Relaxed surfaces of RaWS4 (I-4)

Miller indices refer to the conventional cell with roughly a = 7.9 Å, c = 5.2 Å. A slab's termination, or an adsorbate's site, needn't be the most stable one. Unless it was free, the lattice is the bulk crystal's, which may come from another functional.

A (100) slab (4 Ra, 16 S and 4 W atoms), relaxed in r2SCAN+rVV10:
24
Lattice="5.2074 0 0 0 7.8427 0 0 0 30.891" pbc="T T F"
S 5.189 4.917 8.003
S 2.877 2.186 8.534
W 3.909 3.917 9.431
Ra 5.102 7.823 9.811
S 2.605 5.471 10.302
S 5.119 3.129 11.103
S 2.489 0.828 11.883
S 0.046 6.224 12.708
Ra 2.618 3.917 13.36
W 1.289 7.837 13.524
S 0.069 1.603 14.35
S 2.54 7.004 15.102
S 5.143 4.76 15.789
S 2.672 2.319 16.541
W 3.893 3.927 17.367
Ra 0.014 0.005 17.531
S 2.65 5.54 18.183
S 5.093 3.094 19.008
S 2.516 0.792 19.788
S 0.001 6.293 20.589
Ra 2.498 3.941 21.08
W 1.305 0.004 21.46
S 0.273 1.735 22.357
S 2.585 6.847 22.888

A (112) slab (5 Ra, 20 S and 5 W atoms), relaxed in r2SCAN+rVV10 with the first 12 atoms held:
30
Lattice="6.1264 0 0 0 11.0913 0 0 0 28.5375" pbc="T T F"
W 4.17 2.773 12.164
Ra 1.107 5.546 12.164
S 2.023 8.859 12.674
S 3.158 1.046 13.047
S 4.137 4.5 13.507
S 5.149 7.778 14.142
Ra 0 0 14.521
W 3.063 8.318 14.521
S 0.916 3.314 15.031
S 2.051 6.592 15.404
S 3.03 10.045 15.864
S 4.043 2.232 16.498
S 4.167 9.014 8.04
S 1.198 7.756 9.315
W 5.277 8.34 9.788
Ra 2.289 10.878 10.115
S 3.113 3.236 10.307
S 4.304 6.644 10.76
S 5.341 10.083 11.171
S 0.133 2.25 11.751
W 1.949 2.776 16.889
Ra 4.994 5.616 16.903
S 5.96 8.811 17.36
S 0.919 1.058 17.801
S 1.931 4.478 18.238
S 2.906 7.797 18.872
Ra 3.903 10.849 18.916
W 0.811 8.274 19.274
S 5.92 6.526 20.049
S 0.678 10.026 20.599

A (100) slab (6 Ra, 24 S and 6 W atoms), relaxed in r2SCAN+rVV10 with the first 12 atoms held:
36
Lattice="5.2074 0 0 0 7.8427 0 0 0 38.7337" pbc="T T F"
S 5.135 4.76 15.803
S 2.676 2.318 16.567
Ra 0 0 17.406
W 3.906 3.921 17.406
S 2.676 5.525 18.245
S 5.135 3.083 19.01
S 2.532 0.839 19.724
S 0.072 6.239 20.489
W 1.302 0 21.328
Ra 2.604 3.921 21.328
S 0.072 1.603 22.166
S 2.532 7.004 22.931
S 5.194 4.908 8
S 2.879 2.183 8.538
W 3.915 3.915 9.434
Ra 5.12 7.825 9.8
S 2.617 5.473 10.306
S 5.125 3.131 11.107
S 2.507 0.832 11.875
S 0.059 6.227 12.695
Ra 2.622 3.92 13.388
W 1.304 7.838 13.508
S 0.077 1.605 14.326
S 2.545 7.003 15.095
S 5.149 4.761 23.639
S 2.68 2.317 24.407
W 3.908 3.926 25.226
Ra 0.018 0.002 25.346
S 2.663 5.537 26.039
S 5.111 3.09 26.859
S 2.521 0.79 27.626
S 0.014 6.291 28.428
Ra 2.517 3.939 28.934
W 1.311 0.006 29.3
S 0.276 1.738 30.196
S 2.59 6.856 30.733
